Relaxed structures: R-3m RbLuSe2(10-14) on Pn-3m Cu2O(110)

2 cells of RbLuSe2(10-14) on 3 of Cu2O(110), with [1-210] along [001]; the film is strained by +3.1% and −2.3% in the plane and +0.3% along its normal. The learned potential PET-MAD placed the film on the substrate, for up to three pairs of terminations. DFT then relaxed up to 6 Å on each side of the interface, with the rest of the substrate held and the rest of the film rigid, and the same atoms of each slab alone.

The interface (96 Cu, 12 Lu, 48 O, 12 Rb and 24 Se atoms), relaxed in r2SCAN+rVV10:
192
Lattice="4.2398 0 0 0 17.9879 0 0 0 53.76" pbc="T T F"
Cu 1.817 3.002 6.79
Cu 1.817 8.998 6.79
Cu 1.817 14.994 6.79
O 0.049 3.002 7.443
O 0.049 8.998 7.443
O 0.049 14.994 7.443
O 2.245 0.005 7.473
O 2.245 6.001 7.473
O 2.245 11.997 7.473
Cu 3.363 1.411 7.601
Cu 3.365 4.595 7.605
Cu 3.363 7.407 7.601
Cu 3.365 10.591 7.605
Cu 3.363 13.403 7.601
Cu 3.365 16.587 7.605
Cu 1.143 0.005 8.919
Cu 1.143 6.001 8.919
Cu 1.143 11.997 8.919
Cu 0.923 2.997 9.106
Cu 0.923 8.993 9.106
Cu 0.923 14.989 9.106
O 0.05 0.005 10.419
O 0.05 6.001 10.419
O 0.05 11.997 10.419
Cu 3.24 1.518 10.462
O 2.153 3.004 10.486
Cu 3.244 4.486 10.457
Cu 3.24 7.514 10.462
O 2.153 9 10.486
Cu 3.244 10.482 10.457
Cu 3.24 13.51 10.462
O 2.153 14.996 10.486
Cu 3.244 16.478 10.457
Cu 1.06 0 11.941
Cu 1.06 2.998 11.941
Cu 1.06 5.996 11.941
Cu 1.06 8.994 11.941
Cu 1.06 11.992 11.941
Cu 1.06 14.99 11.941
O 2.12 0 13.44
Cu 3.18 1.499 13.44
O 0 2.998 13.44
Cu 3.18 4.497 13.44
O 2.12 5.996 13.44
Cu 3.18 7.495 13.44
O 0 8.994 13.44
Cu 3.18 10.493 13.44
O 2.12 11.992 13.44
Cu 3.18 13.491 13.44
O 0 14.99 13.44
Cu 3.18 16.489 13.44
Cu 1.06 0 14.939
Cu 1.06 2.998 14.939
Cu 1.06 5.996 14.939
Cu 1.06 8.994 14.939
Cu 1.06 11.992 14.939
Cu 1.06 14.99 14.939
O 0 0 16.438
Cu 3.18 1.499 16.438
O 2.12 2.998 16.438
Cu 3.18 4.497 16.438
O 0 5.996 16.438
Cu 3.18 7.495 16.438
O 2.12 8.994 16.438
Cu 3.18 10.493 16.438
O 0 11.992 16.438
Cu 3.18 13.491 16.438
O 2.12 14.99 16.438
Cu 3.18 16.489 16.438
Cu 1.06 0 17.937
Cu 1.06 2.998 17.937
Cu 1.06 5.996 17.937
Cu 1.06 8.994 17.937
Cu 1.06 11.992 17.937
Cu 1.06 14.99 17.937
O 2.12 0 19.436
Cu 3.18 1.499 19.436
O 0 2.998 19.436
Cu 3.18 4.497 19.436
O 2.12 5.996 19.436
Cu 3.18 7.495 19.436
O 0 8.994 19.436
Cu 3.18 10.493 19.436
O 2.12 11.992 19.436
Cu 3.18 13.491 19.436
O 0 14.99 19.436
Cu 3.18 16.489 19.436
Cu 1.06 0 20.935
Cu 1.06 2.998 20.935
Cu 1.06 5.996 20.935
Cu 1.06 8.994 20.935
Cu 1.06 11.992 20.935
Cu 1.06 14.99 20.935
O 0 0 22.434
Cu 3.18 1.499 22.434
O 2.12 2.998 22.434
Cu 3.18 4.497 22.434
O 0 5.996 22.434
Cu 3.18 7.495 22.434
O 2.12 8.994 22.434
Cu 3.18 10.493 22.434
O 0 11.992 22.434
Cu 3.18 13.491 22.434
O 2.12 14.99 22.434
Cu 3.18 16.489 22.434
Cu 1.06 0 23.933
Cu 1.06 2.998 23.933
Cu 1.06 5.996 23.933
Cu 1.06 8.994 23.933
Cu 1.06 11.992 23.933
Cu 1.06 14.99 23.933
O 2.333 0.119 25.239
Cu 3.258 16.507 25.243
O 2.26 5.854 25.311
Cu 3.179 7.454 25.259
O 4.114 9.034 25.324
Cu 3.43 1.587 25.411
Cu 3.042 10.523 25.386
Cu 3.089 13.49 25.422
O 4.208 14.94 25.402
Cu 3.399 4.417 25.454
O 1.989 12.022 25.503
O 0.333 3.014 25.663
Cu 1.091 17.949 26.585
Cu 1.082 5.988 26.718
Cu 0.822 8.993 26.902
Cu 0.777 12.047 26.907
Cu 0.836 14.912 27.041
Cu 1.279 3.015 27.296
O 3.957 17.819 27.789
Cu 2.898 7.564 27.938
O 4.061 6.133 28.043
Cu 2.804 16.392 27.96
Cu 3.045 1.402 28.145
Cu 3.107 4.561 28.233
Cu 2.753 10.457 28.196
O 3.796 11.992 28.297
O 1.792 8.919 28.433
Cu 2.783 13.529 28.358
O 1.78 15.031 28.6
O 2.393 2.982 28.89
Cu 0.877 0.355 29.174
Cu 0.948 5.423 29.375
Cu 0.643 11.042 29.507
Lu 2.998 2.865 31.005
Rb 3.117 7.516 31.096
Rb 3.083 16.168 31.078
Se 0.975 1.006 31.31
Se 0.98 4.755 31.53
Se 0.999 10.064 31.503
Lu 3.086 11.917 31.691
Se 0.965 13.722 31.714
Se 3.095 2.869 34.029
Se 3.089 11.842 34.368
Rb 0.972 0.222 34.478
Lu 0.978 4.675 34.45
Lu 0.969 13.744 34.492
Rb 0.971 9.168 34.564
Se 3.095 6.562 34.669
Se 3.09 15.602 34.697
Se 0.974 4.549 37.253
Se 0.974 13.543 37.253
Rb 3.092 1.963 37.506
Lu 3.092 6.46 37.503
Rb 3.092 10.957 37.506
Lu 3.092 15.454 37.503
Se 0.97 8.37 37.756
Se 0.97 17.363 37.756
Se 3.094 6.342 40.313
Se 3.094 15.336 40.313
Rb 0.972 3.756 40.566
Lu 0.972 8.253 40.563
Rb 0.972 12.75 40.566
Lu 0.972 17.247 40.563
Se 3.09 1.169 40.816
Se 3.09 10.162 40.816
Se 0.972 8.119 43.402
Se 0.972 17.113 43.402
Lu 3.088 0.984 43.637
Lu 3.088 9.978 43.637
Se 0.968 2.914 43.748
Rb 3.092 5.551 43.672
Se 0.968 11.908 43.748
Rb 3.092 14.544 43.672
Lu 0.966 2.958 46.429
Lu 0.966 11.952 46.429
Se 3.092 1.007 46.45
Se 3.092 10.001 46.45
Se 3.085 4.673 46.952
Rb 0.973 7.376 46.966
Se 3.085 13.667 46.952
Rb 0.973 16.37 46.966

The strained slab of R-3m RbLuSe2(10-14) alone (12 Lu, 12 Rb and 24 Se atoms), relaxed in r2SCAN+rVV10:
48
Lattice="4.2398 0 0 0 17.9879 0 0 0 30.24" pbc="T T F"
Se 0.978 1.067 7.219
Rb 3.098 7.338 7.185
Se 0.978 10.061 7.219
Rb 3.098 16.332 7.185
Lu 3.097 2.783 7.745
Se 0.977 4.702 7.717
Lu 3.097 11.777 7.745
Se 0.977 13.696 7.717
Se 3.097 2.807 10.411
Se 3.097 11.801 10.411
Rb 0.977 0.154 10.498
Lu 0.977 4.723 10.532
Rb 0.977 9.148 10.498
Lu 0.977 13.717 10.532
Se 3.097 6.566 10.755
Se 3.097 15.56 10.755
Se 0.978 4.547 13.336
Se 0.978 13.541 13.336
Rb 3.096 1.962 13.589
Lu 3.096 6.459 13.586
Rb 3.096 10.956 13.589
Lu 3.096 15.453 13.586
Se 0.974 8.368 13.839
Se 0.974 17.362 13.839
Se 3.097 6.34 16.396
Se 3.097 15.334 16.396
Rb 0.976 3.755 16.649
Lu 0.976 8.252 16.646
Rb 0.976 12.749 16.649
Lu 0.976 17.246 16.646
Se 3.094 1.167 16.899
Se 3.094 10.161 16.899
Se 0.975 8.117 19.485
Se 0.975 17.111 19.485
Lu 3.092 0.982 19.72
Lu 3.092 9.976 19.72
Se 0.972 2.913 19.831
Rb 3.096 5.549 19.755
Se 0.972 11.907 19.831
Rb 3.096 14.543 19.755
Se 3.095 1.006 22.533
Lu 0.97 2.956 22.512
Se 3.095 10 22.533
Lu 0.97 11.95 22.512
Se 3.089 4.671 23.035
Rb 0.977 7.375 23.049
Se 3.089 13.665 23.035
Rb 0.977 16.369 23.049
